Relaxed point defects in Bi4In2S9 (P-3c1)

Each is one defect in a periodic cell, named by the atoms that it adds and removes. Nearby atoms may have rearranged, and its site needn't be the most stable one. Unless it was free, the lattice is the bulk crystal's, which may come from another functional.

One S vacancy (Bi24In12S53, charge +2), relaxed in r2SCAN+rVV10:
89
Lattice="10.3439 5.9721 0 0 11.9442 0 0 0 18.5588" pbc="T T T"
Bi 6.887 15.772 0.305
Bi 3.49 9.92 0.353
Bi 10.328 9.924 0.359
S 1.281 1.774 1.587
S 7.896 6.083 1.609
S 1.19 6.155 1.591
S 7.862 9.807 1.592
S 4.59 12.115 1.623
S 8.234 13.784 1.577
S 4.344 3.728 1.727
S 4.824 7.867 1.684
S 1.06 9.83 1.66
In 10.164 5.902 2.591
In 3.472 5.975 2.802
In 6.893 11.913 2.78
Bi 3.424 2 3.456
Bi 0.021 7.922 3.47
Bi 6.95 7.954 3.522
S 2.489 4.283 4.63
S 5.418 5.954 4.621
S 9.631 7.591 4.62
S 8.82 11.909 4.609
S 5.898 13.651 4.606
S 2.475 7.65 4.655
S 5.922 10.213 4.698
S 9.68 16.303 4.661
Bi 0.038 3.981 5.807
Bi 3.438 9.928 5.804
Bi 6.956 15.9 5.757
In 3.481 5.968 6.468
In 6.911 11.958 6.492
In 10.16 6.03 6.687
S 4.344 8.201 7.542
S 1.055 2.08 7.624
S 4.844 4.07 7.584
S 1.19 5.782 7.687
S 7.885 5.863 7.654
S 8.252 10.094 7.707
S 1.293 10.152 7.69
S 4.594 11.762 7.656
S 7.88 14.048 7.667
Bi 0.014 7.977 8.911
Bi 3.509 13.948 8.917
Bi 6.904 8.115 8.984
Bi 0.048 4.023 9.637
Bi 6.874 4.032 9.648
Bi 3.376 10.051 9.67
S 5.705 6.22 10.824
S 8.985 7.904 10.826
S 2.251 12.21 10.834
S 9.218 12.161 10.838
S 9.356 15.865 10.849
S 2.513 3.93 10.851
S 2.126 7.905 10.857
S 5.869 9.914 10.895
S 5.584 13.857 10.867
In 3.439 6.006 12.071
In 10.296 5.982 12.081
In 6.912 11.973 12.074
Bi 3.446 2.017 12.745
Bi -0.001 7.991 12.742
Bi 6.858 7.989 12.753
S 0.95 1.688 13.898
S 4.443 4.293 13.89
S 1.489 5.995 13.939
S 8.349 5.993 13.942
S 4.417 7.658 13.929
S 0.969 10.272 13.914
S 7.901 10.265 13.886
S 4.94 11.965 13.936
S 7.876 13.64 13.918
Bi 0.018 3.986 15.09
Bi 6.877 3.984 15.098
Bi 3.465 9.96 15.087
In 6.92 11.919 15.747
In 3.44 5.938 15.767
In 10.304 5.972 15.757
S 5.876 13.988 16.947
S 2.136 4.037 16.975
S 5.687 5.718 17.022
S 2.506 8.038 16.984
S 9.351 8.055 16.983
S 5.598 10.043 16.959
S 2.242 11.688 16.996
S 9.207 11.729 17.002
S 9.002 16.002 17.023
Bi 0.059 7.925 18.204
Bi 6.881 7.919 18.185
Bi 3.399 13.837 18.158

One S vacancy (Bi24In12S53, charge -2), relaxed in r2SCAN+rVV10:
89
Lattice="10.3439 5.9721 0 0 11.9442 0 0 0 18.5588" pbc="T T T"
Bi 10.037 9.833 0.214
Bi 6.942 4.121 0.28
Bi 3.536 9.898 0.323
S 8.201 6.286 1.471
S 4.76 7.648 1.521
S 1.264 1.902 1.552
S 4.415 3.85 1.595
S 1.087 6.096 1.583
S 1.05 9.808 1.59
S 4.604 12.139 1.584
S 8.185 13.888 1.604
S 7.824 9.944 1.663
In 3.36 5.957 2.759
In 0.053 11.92 2.761
In 6.837 12.048 2.856
Bi 3.388 2.019 3.386
Bi 0.008 7.907 3.4
Bi 6.79 7.858 3.361
S 5.407 5.898 4.618
S 9.322 7.629 4.642
S 5.902 10.203 4.629
S 1.969 11.895 4.605
S 8.823 11.921 4.623
S 9.365 16.208 4.601
S 2.453 4.27 4.66
S 2.44 7.635 4.721
S 5.828 13.625 4.707
Bi 3.444 9.902 5.815
Bi 10.306 9.875 5.791
Bi 6.935 15.906 5.813
In 0.011 11.917 6.424
In 3.443 5.943 6.501
In 6.887 11.908 6.48
S 0.974 2.044 7.657
S 4.786 4.069 7.697
S 1.134 5.745 7.707
S 8.079 5.744 7.685
S 4.422 8.012 7.708
S 8.203 10.019 7.688
S 1.306 10.053 7.7
S 4.59 11.729 7.694
S 7.91 13.982 7.68
Bi 0.034 7.92 8.934
Bi 6.896 7.918 8.934
Bi 3.462 13.915 8.906
Bi 10.321 9.925 9.639
Bi 3.424 9.975 9.649
Bi 6.94 15.889 9.636
S 5.626 13.78 10.747
S 2.482 3.912 10.84
S 5.921 9.882 10.783
S 9.215 12.104 10.824
S 5.772 6.126 10.867
S 2.148 7.837 10.883
S 9 7.835 10.913
S 2.274 12.138 10.881
S 9.39 15.851 10.945
In 6.918 11.918 12.036
In 3.476 5.943 12.071
In 10.34 5.991 12.256
Bi 3.492 13.946 12.701
Bi 0 7.99 12.768
Bi 6.864 7.98 12.756
S 7.973 10.255 13.837
S 7.819 13.663 13.82
S 1.144 1.711 13.9
S 4.482 4.281 13.892
S 4.32 7.645 13.903
S 4.926 11.878 13.855
S 1.445 5.882 14.004
S 8.39 6.216 14.044
S 0.834 10.194 14.026
Bi 0.083 3.929 15.098
Bi 6.979 4.114 15.111
Bi 3.305 9.967 15.106
In 6.87 12 15.672
In 3.519 5.923 15.789
In 10.157 6.574 16.416
S 5.868 5.866 16.889
S 5.639 10.107 16.922
S 9.154 11.761 16.925
S 5.931 14.096 16.915
S 2.16 4.075 16.975
S 2.479 8.031 16.962
S 2.36 11.672 17.077
S 9.018 16.02 17.053
Bi 7.226 8.31 18.135
Bi 3.513 13.932 18.193
Bi 10.33 13.883 18.237

One S vacancy (Bi24In12S53, charge -1, atomic moments summing to 0.7 μB), relaxed in r2SCAN+rVV10:
89
Lattice="10.3439 5.9721 0 0 11.9442 0 0 0 18.5588" pbc="T T T"
Bi 6.931 4.072 0.291
Bi 3.503 9.918 0.311
Bi 10.253 9.937 0.311
S 1.114 6.072 1.537
S 8.172 6.245 1.475
S 4.797 7.691 1.468
S 1.299 1.897 1.566
S 4.431 3.845 1.592
S 1.025 9.801 1.585
S 7.88 9.905 1.59
S 4.615 12.128 1.578
S 8.184 13.867 1.597
In 3.427 5.943 2.76
In 0.037 11.924 2.766
In 6.866 11.988 2.826
Bi 3.424 2 3.417
Bi 6.838 7.889 3.359
Bi 10.316 13.908 3.436
S 5.416 5.928 4.608
S 9.326 7.611 4.641
S 5.918 10.203 4.621
S 1.962 11.894 4.6
S 8.834 11.91 4.62
S 9.356 16.19 4.595
S 2.467 4.267 4.65
S 2.457 7.642 4.653
S 5.864 13.609 4.689
Bi 3.454 9.91 5.81
Bi 10.327 9.875 5.804
Bi 6.906 15.894 5.826
In 0.016 11.909 6.446
In 3.442 5.959 6.479
In 6.893 11.903 6.486
S 0.973 2.039 7.668
S 4.777 4.082 7.701
S 1.135 5.743 7.69
S 8.074 5.743 7.682
S 4.421 8.019 7.703
S 1.312 10.03 7.678
S 8.208 10.008 7.681
S 4.587 11.733 7.689
S 7.897 13.986 7.676
Bi 0.027 7.91 8.926
Bi 6.893 7.915 8.935
Bi 3.462 13.927 8.923
Bi 10.309 9.919 9.648
Bi 3.419 9.975 9.648
Bi 6.943 15.894 9.642
S 5.913 9.876 10.799
S 9.189 12.103 10.811
S 5.602 13.806 10.789
S 2.466 3.903 10.861
S 5.784 6.127 10.883
S 2.145 7.828 10.863
S 9.002 7.84 10.931
S 2.277 12.143 10.906
S 9.389 15.858 10.937
In 6.899 11.929 12.036
In 3.477 5.945 12.057
In 0.001 0.019 12.265
Bi 3.471 2.004 12.739
Bi 10.336 13.955 12.746
Bi 6.861 7.994 12.767
S 7.829 13.659 13.839
S 4.479 4.3 13.912
S 4.302 7.672 13.894
S 7.969 10.266 13.852
S 4.929 11.89 13.875
S 1.125 1.682 13.979
S 1.447 5.891 14
S 0.808 10.178 14.016
S 8.399 6.225 14.088
Bi 0.076 3.962 15.106
Bi 6.983 4.095 15.085
Bi 3.272 9.986 15.087
In 6.875 11.97 15.692
In 3.507 5.964 15.775
In 10.087 6.605 16.42
S 5.856 5.874 16.903
S 5.592 10.066 16.917
S 9.159 11.751 16.935
S 5.938 14.084 16.912
S 2.179 4.085 16.986
S 2.454 8.053 16.953
S 9.029 16.057 17.034
S 2.287 11.711 17.065
Bi 7.129 8.184 18.085
Bi 3.521 13.908 18.185
Bi 10.311 13.938 18.204

One Bi vacancy (Bi23In12S54, charge -3), relaxed in r2SCAN+rVV10:
89
Lattice="10.3439 5.9721 0 0 11.9442 0 0 0 18.5588" pbc="T T T"
Bi 6.881 3.974 0.26
Bi 3.427 9.948 0.343
S 8.082 6.176 1.549
S 4.779 7.84 1.536
S 0.943 9.829 1.542
S 4.593 12.171 1.544
S 8.2 13.791 1.541
S 4.399 3.888 1.555
S 1.293 2.016 1.674
S 1.053 6.081 1.666
S 8.003 9.799 1.654
In 3.388 6.017 2.705
In 6.876 11.85 2.685
In 0.069 11.967 2.701
Bi 3.376 1.959 3.38
Bi 0.021 7.892 3.377
Bi 6.908 8.015 3.366
S 2.43 4.291 4.61
S 5.365 5.902 4.568
S 2.47 7.685 4.645
S 9.387 7.696 4.615
S 5.887 10.252 4.634
S 1.966 11.887 4.614
S 8.864 11.856 4.57
S 5.995 13.628 4.592
S 9.346 16.283 4.597
Bi 6.903 15.913 5.734
Bi 0.008 3.964 5.769
Bi 3.45 9.933 5.832
In 3.459 5.933 6.42
In 10.312 5.984 6.424
In 6.933 11.967 6.412
S 0.995 2.045 7.682
S 4.752 4.047 7.674
S 1.161 5.803 7.682
S 8.024 5.809 7.674
S 4.424 8.005 7.693
S 1.29 10.073 7.697
S 8.186 10.055 7.682
S 4.63 11.767 7.686
S 7.916 14.019 7.666
Bi 0.005 7.965 8.932
Bi 6.898 7.952 8.931
Bi 3.467 13.926 8.931
Bi 6.888 3.99 9.616
Bi 3.441 9.963 9.618
Bi 10.334 9.966 9.591
S 2.456 3.919 10.854
S 5.744 6.155 10.87
S 2.156 7.874 10.881
S 9.039 7.869 10.856
S 5.898 9.897 10.885
S 2.29 12.115 10.882
S 9.186 12.13 10.858
S 5.592 13.844 10.871
S 9.351 15.859 10.873
In 3.437 5.977 12.113
In 10.34 5.979 12.116
In 6.892 11.947 12.121
Bi 3.387 2.015 12.762
Bi 0.019 7.937 12.764
Bi 6.922 8.024 12.762
S 0.967 1.711 13.943
S 4.418 4.277 13.9
S 8.383 6.009 13.935
S 4.448 7.672 13.92
S 0.975 10.232 13.917
S 7.9 10.257 13.934
S 7.893 13.627 13.92
S 1.476 5.988 13.971
S 4.924 12.009 13.955
Bi 6.906 3.988 15.144
Bi 3.465 9.972 15.149
Bi 0.015 3.998 15.434
In 3.517 5.972 15.781
In 6.879 12.007 15.795
In 10.3 17.87 15.787
S 5.847 5.834 16.942
S 9.029 15.905 16.945
S 2.494 8.072 16.967
S 5.588 10.076 16.965
S 2.276 11.73 16.977
S 5.805 14.102 16.951
S 2.11 4.364 17.129
S 9.625 7.959 17.133
S 8.975 11.582 17.138
Bi 7.177 8.103 18.245
Bi 3.181 2.152 18.257
Bi 0.003 7.649 18.253

One Bi vacancy (Bi23In12S54, charge -2, atomic moments summing to 0.7 μB), relaxed in r2SCAN+rVV10:
89
Lattice="10.3439 5.9721 0 0 11.9442 0 0 0 18.5588" pbc="T T T"
Bi 6.878 3.974 0.248
Bi 3.428 9.952 0.332
S 4.788 7.841 1.541
S 0.939 9.815 1.549
S 4.397 3.878 1.562
S 8.069 6.184 1.559
S 4.59 12.182 1.551
S 8.209 13.799 1.554
S 1.298 2.034 1.691
S 1.033 6.087 1.683
S 8.007 9.778 1.673
In 3.38 6.016 2.688
In 6.884 11.85 2.674
In 0.069 11.974 2.681
Bi 3.382 1.952 3.379
Bi 0.019 7.904 3.384
Bi 6.893 8.005 3.369
S 5.358 5.889 4.548
S 2.448 4.29 4.622
S 2.472 7.684 4.641
S 9.366 7.685 4.631
S 5.892 10.255 4.625
S 1.957 11.884 4.599
S 8.87 11.86 4.574
S 5.994 13.618 4.596
S 9.342 16.297 4.584
Bi 6.899 15.906 5.742
Bi 0.011 3.957 5.764
Bi 3.451 9.935 5.834
In 3.458 5.942 6.435
In 10.317 5.98 6.439
In 6.936 11.962 6.424
S 1.003 2.061 7.659
S 4.765 4.046 7.657
S 1.135 5.794 7.652
S 8.012 5.801 7.657
S 4.43 8.012 7.682
S 8.213 10.038 7.651
S 1.295 10.066 7.684
S 4.628 11.764 7.678
S 7.915 14.03 7.651
Bi 6.901 7.946 8.934
Bi 3.475 13.928 8.932
Bi 10.343 13.938 8.936
Bi 6.89 3.992 9.629
Bi 3.443 9.965 9.63
Bi 10.34 9.963 9.602
S 2.461 3.922 10.845
S 9.04 7.868 10.85
S 9.187 12.128 10.849
S 5.747 6.158 10.863
S 2.154 7.867 10.869
S 5.907 9.901 10.875
S 2.285 12.121 10.872
S 5.592 13.845 10.868
S 9.354 15.859 10.867
In 3.437 5.976 12.118
In 10.339 5.98 12.123
In 6.895 11.95 12.126
Bi 3.385 2.015 12.764
Bi 0.022 7.933 12.766
Bi 6.925 8.029 12.765
S 4.415 4.277 13.905
S 8.382 6.014 13.944
S 4.449 7.674 13.917
S 0.973 10.231 13.912
S 7.905 10.257 13.935
S 7.899 13.627 13.926
S 0.971 1.715 13.953
S 1.473 5.986 13.979
S 4.925 12.013 13.957
Bi 6.905 3.988 15.141
Bi 3.466 9.976 15.15
Bi 0.014 3.995 15.45
In 3.515 5.979 15.785
In 6.876 12.007 15.799
In 10.305 17.863 15.791
S 5.847 5.836 16.946
S 9.029 15.901 16.949
S 2.492 8.078 16.975
S 5.584 10.075 16.969
S 2.279 11.728 16.984
S 5.8 14.104 16.955
S 2.103 4.385 17.152
S 9.639 7.949 17.15
S 8.956 11.565 17.164
Bi 3.183 2.163 18.245
Bi 7.18 8.095 18.229
Bi 10.337 13.622 18.239

One In vacancy (Bi24In11S54, charge -3), relaxed in r2SCAN+rVV10:
89
Lattice="10.3439 5.9721 0 0 11.9442 0 0 0 18.5588" pbc="T T T"
Bi 0.056 3.936 0.415
Bi 6.89 4.054 0.412
Bi 3.364 9.911 0.418
S 1.365 1.848 1.466
S 8.051 6.23 1.474
S 0.904 9.836 1.452
S 4.463 3.872 1.649
S 1.152 6.14 1.633
S 4.732 7.878 1.644
S 7.881 9.834 1.62
S 4.589 12.137 1.62
S 8.205 13.831 1.604
In 3.444 5.963 2.841
In 6.895 11.944 2.825
Bi 10.312 14.105 3.438
Bi 7.052 7.879 3.455
Bi 3.283 13.806 3.45
S 9.538 7.796 4.528
S 1.972 11.677 4.474
S 9.171 16.295 4.542
S 5.963 10.219 4.635
S 8.869 11.983 4.614
S 5.857 13.617 4.647
S 2.466 4.265 4.678
S 5.415 5.948 4.65
S 2.446 7.675 4.687
Bi 3.478 9.975 5.799
Bi 10.305 9.957 5.811
Bi 6.915 15.865 5.815
In 0.019 11.946 6.211
In 6.898 11.946 6.427
In 3.453 5.972 6.48
S 0.97 2.037 7.632
S 8.086 5.779 7.641
S 1.304 10.082 7.645
S 8.172 10.054 7.704
S 4.608 11.789 7.697
S 7.89 13.982 7.708
S 4.709 4.085 7.766
S 1.18 5.824 7.762
S 4.455 7.995 7.756
Bi 3.403 2.004 8.911
Bi 6.911 7.902 8.906
Bi 0.046 7.994 8.912
Bi 6.881 3.978 9.6
Bi 3.454 9.97 9.592
Bi 10.321 9.972 9.6
S 2.432 3.918 10.889
S 5.751 6.139 10.885
S 2.154 7.89 10.88
S 9.046 7.861 10.878
S 5.908 9.878 10.851
S 2.286 12.124 10.882
S 9.202 12.134 10.854
S 5.578 13.846 10.851
S 9.352 15.863 10.886
In 6.893 11.949 12.04
In 3.442 5.98 12.102
In 10.34 5.975 12.112
Bi 3.416 2.003 12.741
Bi 0.007 8.01 12.744
Bi 6.91 7.966 12.738
S 0.982 1.693 13.926
S 4.434 4.274 13.915
S 8.387 6.012 13.947
S 4.438 7.669 13.929
S 0.985 10.254 13.914
S 7.868 10.256 13.879
S 4.948 11.993 13.914
S 7.885 13.626 13.889
S 1.481 6.008 13.958
Bi 3.515 10.015 15.161
Bi 10.294 9.981 15.163
Bi 6.931 15.88 15.156
In 3.454 5.97 15.748
In 0.005 0.005 15.791
In 6.897 11.956 15.788
S 2.128 4.115 16.978
S 5.724 5.745 16.979
S 2.514 8.067 16.978
S 9.354 8.051 16.971
S 5.563 10.122 16.963
S 9.15 11.696 16.965
S 2.289 11.767 16.963
S 5.982 14.046 16.962
S 9.058 16.025 16.958
Bi 3.411 2.027 18.279
Bi 6.883 7.894 18.287
Bi 0.075 7.977 18.263

One interstitial S atom (Bi24In12S55, charge -2), relaxed in r2SCAN+rVV10:
91
Lattice="10.3439 5.9721 0 0 11.9442 0 0 0 18.5588" pbc="T T T"
Bi 0.036 3.987 0.328
Bi 3.498 9.946 0.313
Bi 6.756 15.703 0.858
S 8.443 13.552 1.199
S 4.051 4.01 1.324
S 1.177 6.231 1.52
S 0.982 9.879 1.503
S 4.622 12.135 1.541
S 1.297 1.883 1.579
S 4.772 7.89 1.583
S 7.908 9.821 1.577
S 7.996 6.176 1.661
In 6.962 11.97 2.695
In 3.377 6.069 2.797
In 0.027 11.951 2.806
Bi 10.276 14.007 3.33
S 6.372 14.554 3.318
Bi 3.619 2.137 3.408
Bi 6.888 8.017 3.465
S 2.461 4.338 4.614
S 5.354 5.989 4.583
S 9.333 7.71 4.629
S 2.384 7.772 4.622
S 5.849 10.446 4.589
S 1.947 12.003 4.624
S 8.724 12.096 4.64
S 9.306 16.264 4.593
Bi 6.668 3.889 5.811
Bi 10.303 9.98 5.771
Bi 3.405 10.026 5.892
S 4.899 13.689 5.92
In 3.403 6.083 6.422
In 10.327 17.891 6.423
In 6.842 11.905 6.533
S 1.013 2.124 7.574
S 8.046 5.797 7.639
S 1.125 5.774 7.651
S 4.391 8.065 7.685
S 8.233 10.027 7.665
S 1.288 10.063 7.726
S 7.866 14.007 7.691
S 4.797 4.47 7.893
S 4.695 11.376 8.004
Bi 3.711 13.92 8.37
Bi 6.884 7.934 8.895
Bi 10.322 13.88 8.909
Bi 0.081 3.919 9.619
Bi 6.957 4.02 9.653
Bi 3.376 9.915 9.801
S 2.566 3.888 10.738
S 2.228 12.203 10.724
S 5.6 13.785 10.716
S 9.048 7.824 10.82
S 5.803 6.176 10.903
S 2.075 7.68 10.863
S 5.907 9.826 10.932
S 9.184 12.077 10.853
S 9.406 15.814 10.874
In 3.461 5.869 12.077
In 0.054 11.919 12.068
In 6.878 11.963 12.064
Bi 3.454 13.92 12.535
Bi 0.009 7.9 12.724
Bi 6.937 7.956 12.739
S 1.031 1.636 13.863
S 4.479 4.215 13.882
S 8.41 5.906 13.927
S 4.459 7.621 13.856
S 1.046 10.176 13.871
S 7.877 10.277 13.884
S 4.94 12.012 13.905
S 7.863 13.664 13.925
S 1.517 5.955 13.955
Bi 0.018 3.946 15.045
Bi 3.535 9.922 15.054
Bi 6.934 15.909 15.255
In 3.547 5.912 15.721
In 0 11.886 15.707
In 6.908 11.965 15.745
S 2.119 4.037 16.879
S 2.65 8.034 16.909
S 5.653 10.036 16.937
S 2.297 11.69 16.895
S 9.247 11.719 16.867
S 9.395 8.028 16.963
S 5.705 5.683 17.074
S 5.956 13.998 17.07
S 9.028 16.121 17.06
Bi 0.084 7.992 17.995
Bi 3.395 13.876 18.123
Bi 6.927 7.848 18.177

One interstitial Bi atom (Bi25In12S54, charge +3), relaxed in r2SCAN+rVV10:
91
Lattice="10.3439 5.9721 0 0 11.9442 0 0 0 18.5588" pbc="T T T"
Bi 3.507 9.94 0.336
Bi 10.307 10.021 0.336
Bi 6.829 15.872 0.352
S 4.434 3.878 1.584
S 1.121 6.163 1.598
S 4.738 7.891 1.596
S 7.888 9.879 1.561
S 4.613 12.115 1.566
S 8.172 13.833 1.57
S 1.173 1.868 1.703
S 8.137 6.057 1.704
S 1.025 9.963 1.683
In 3.433 5.988 2.827
In 6.89 11.943 2.763
In 10.319 5.999 3.333
Bi 6.853 8.046 3.523
Bi 3.524 13.907 3.519
Bi 10.266 13.87 3.519
S 2.525 4.248 4.615
S 5.406 6.023 4.595
S 2.384 7.625 4.646
S 5.904 10.268 4.647
S 8.845 11.898 4.612
S 5.929 13.637 4.653
S 1.985 12.133 4.902
S 9.521 16.105 4.928
S 9.137 7.601 4.955
Bi 0.031 3.95 5.854
Bi 6.898 4.002 5.859
Bi 3.416 9.92 5.85
In 3.447 5.963 6.464
In 6.901 11.944 6.515
In 10.342 17.909 6.795
S 4.791 4.125 7.68
S 1.167 5.728 7.677
S 4.378 8.045 7.669
S 8.278 10.111 7.703
S 4.616 11.66 7.698
S 7.8 14.044 7.699
S 0.965 2.123 7.794
S 7.997 5.74 7.792
S 1.378 10.035 7.79
Bi 6.886 8.023 8.87
Bi 3.513 13.903 8.866
Bi 10.308 13.889 8.867
Bi 0.036 4.03 9.685
Bi 6.833 4.014 9.689
Bi 3.459 9.892 9.685
S 2.065 7.803 10.849
S 8.968 7.883 10.764
S 2.348 12.177 10.763
S 9.382 15.794 10.758
S 2.544 3.873 10.855
S 5.728 6.255 10.856
S 5.968 9.872 10.886
S 9.176 12.19 10.875
S 5.553 13.793 10.875
In 0.003 0.009 11.76
In 3.443 5.972 12.04
In 6.898 11.954 12.091
Bi 6.929 7.996 12.703
Bi 3.447 13.914 12.696
Bi 10.314 13.967 12.699
S 0.824 1.808 13.631
S 1.208 10.313 13.599
S 8.357 5.781 13.651
S 4.415 4.28 13.903
S 1.499 6.018 13.941
S 4.44 7.651 13.908
S 7.959 10.292 13.91
S 7.82 13.67 13.938
S 4.938 11.896 13.961
Bi 0.078 4.045 15.035
Bi 6.819 4.01 15.037
Bi 3.491 9.873 15.03
In 0.022 11.91 15.222
In 6.912 11.933 15.727
In 3.453 5.977 15.792
S 9.317 7.956 16.872
S 2.207 11.86 16.853
S 9.173 16.054 16.851
S 2.17 4.087 16.985
S 5.729 5.803 16.989
S 2.455 8.04 16.994
S 5.606 10.03 16.959
S 9.224 11.757 16.955
S 5.908 14.041 16.972
Bi 3.51 2.046 18.204
Bi 0.036 7.898 18.218
Bi 6.835 7.98 18.219
Bi 0 0.003 18.557

One interstitial Bi atom (Bi25In12S54, charge +2, atomic moments summing to 0.7 μB), relaxed in r2SCAN+rVV10:
91
Lattice="10.3439 5.9721 0 0 11.9442 0 0 0 18.5588" pbc="T T T"
Bi 6.849 3.954 0.34
Bi 3.49 9.94 0.317
Bi 10.327 10 0.322
S 4.441 3.875 1.582
S 1.124 6.164 1.592
S 4.734 7.889 1.59
S 7.907 9.873 1.584
S 4.611 12.101 1.578
S 8.164 13.839 1.592
S 1.2 1.87 1.683
S 8.114 6.062 1.683
S 1.014 9.942 1.665
In 3.437 5.974 2.812
In 6.893 11.938 2.768
In 10.338 6.014 3.324
Bi 6.852 8.04 3.514
Bi 3.526 13.91 3.497
Bi 10.268 13.87 3.502
S 2.522 4.248 4.62
S 5.409 6.01 4.597
S 2.399 7.627 4.64
S 8.851 11.898 4.623
S 5.903 10.264 4.65
S 5.927 13.641 4.657
S 2.001 12.155 4.938
S 9.52 16.104 4.925
S 9.125 7.613 4.962
Bi 3.412 9.927 5.847
Bi 0.031 3.947 5.852
Bi 6.906 4.002 5.854
In 3.45 5.966 6.456
In 6.9 11.946 6.509
In 10.339 17.908 6.775
S 4.792 4.126 7.684
S 1.171 5.73 7.68
S 4.381 8.045 7.672
S 8.279 10.12 7.705
S 4.62 11.656 7.705
S 7.797 14.041 7.705
S 0.959 2.118 7.802
S 7.999 5.74 7.795
S 1.375 10.034 7.79
Bi 6.891 8.03 8.868
Bi 3.514 13.899 8.863
Bi 10.304 13.888 8.868
Bi 0.041 4.03 9.684
Bi 6.83 4.018 9.691
Bi 3.454 9.887 9.686
S 5.724 6.261 10.849
S 2.065 7.797 10.848
S 8.97 7.884 10.765
S 2.344 12.177 10.759
S 9.386 15.798 10.751
S 2.547 3.877 10.85
S 5.965 9.872 10.883
S 9.172 12.189 10.873
S 5.552 13.791 10.871
In 0.005 0.009 11.779
In 3.444 5.971 12.048
In 6.894 11.952 12.1
Bi 6.932 7.99 12.708
Bi 3.438 13.914 12.702
Bi 10.313 13.97 12.702
S 0.824 1.812 13.631
S 8.343 5.761 13.617
S 1.218 10.304 13.593
S 4.417 4.276 13.899
S 1.492 6.019 13.932
S 4.441 7.655 13.906
S 7.945 10.29 13.914
S 7.823 13.67 13.935
S 4.935 11.908 13.959
Bi 3.492 9.88 15.04
Bi 0.075 4.046 15.053
Bi 6.817 4.006 15.059
In 0.005 11.901 15.23
In 6.908 11.945 15.743
In 3.45 5.98 15.787
S 9.329 7.975 16.889
S 2.228 11.856 16.872
S 9.145 16.05 16.87
S 2.178 4.078 16.963
S 5.733 5.818 16.975
S 2.437 8.045 16.97
S 5.609 10.03 16.964
S 9.22 11.754 16.962
S 5.903 14.043 16.973
Bi 3.493 2.021 18.215
Bi 0.018 7.919 18.231
Bi 6.853 7.978 18.236
Bi 0 0.001 18.557

One interstitial In atom (Bi24In13S54, charge +3), relaxed in r2SCAN+rVV10:
91
Lattice="10.3439 5.9721 0 0 11.9442 0 0 0 18.5588" pbc="T T T"
Bi 3.485 9.943 0.338
Bi 10.318 10.009 0.338
Bi 6.834 15.883 0.339
S 1.15 1.771 1.594
S 4.447 3.875 1.605
S 8.231 6.087 1.567
S 1.126 6.165 1.599
S 4.744 7.891 1.602
S 7.894 9.885 1.564
S 0.952 10.037 1.57
S 4.611 12.108 1.573
S 8.164 13.838 1.572
In 3.441 5.989 2.829
In 6.891 11.946 2.77
In 10.321 5.995 3.276
Bi 6.88 8.038 3.499
Bi 3.494 13.888 3.499
Bi 10.264 13.896 3.493
S 2.536 4.241 4.625
S 5.41 6.042 4.611
S 5.945 10.243 4.645
S 8.852 11.943 4.611
S 2.373 7.621 4.656
S 5.88 13.614 4.656
S 9.184 7.624 4.909
S 1.988 12.073 4.86
S 9.469 16.128 4.882
Bi 0.04 3.97 5.852
Bi 6.867 3.994 5.852
Bi 3.436 9.899 5.85
In 3.447 5.963 6.471
In 6.9 11.942 6.534
In 10.339 17.908 6.742
S 4.785 4.125 7.696
S 1.172 5.732 7.692
S 4.376 8.036 7.69
S 8.278 10.104 7.698
S 4.61 11.663 7.698
S 7.804 14.046 7.694
S 0.962 2.119 7.77
S 7.999 5.734 7.768
S 1.378 10.04 7.764
Bi 6.889 8.006 8.866
Bi 3.499 13.907 8.867
Bi 10.318 13.898 8.868
Bi 0.026 4.019 9.683
Bi 6.846 4.01 9.688
Bi 3.456 9.91 9.688
S 8.965 7.878 10.789
S 2.347 12.183 10.788
S 9.385 15.798 10.781
S 2.54 3.871 10.861
S 5.735 6.254 10.857
S 2.065 7.81 10.855
S 5.97 9.88 10.865
S 9.173 12.185 10.861
S 5.559 13.792 10.859
In 0.006 0.012 11.809
In 3.444 5.974 12.024
In 6.899 11.954 12.085
Bi 6.909 8.017 12.706
Bi 3.477 13.924 12.704
Bi 10.305 13.947 12.702
S 1.16 10.292 13.643
S 0.874 1.787 13.675
S 8.354 5.837 13.688
S 4.462 4.302 13.903
S 1.492 5.976 13.945
S 4.4 7.675 13.913
S 7.971 10.296 13.899
S 4.934 11.876 13.944
S 7.809 13.677 13.931
Bi 0.081 4.021 15.061
Bi 6.848 4.027 15.058
Bi 3.461 9.881 15.056
In 0.016 11.918 15.275
In 6.904 11.93 15.727
In 3.452 5.973 15.787
S 2.178 4.081 16.985
S 5.733 5.812 16.983
S 9.389 7.879 16.983
S 2.449 8.033 16.993
S 5.598 10.029 16.954
S 2.115 11.835 16.987
S 9.22 11.754 16.954
S 5.898 14.043 16.952
S 9.193 16.148 16.957
Bi 3.508 2.037 18.217
Bi 0.026 7.91 18.216
Bi 6.854 7.98 18.215
In 0 0.002 18.555
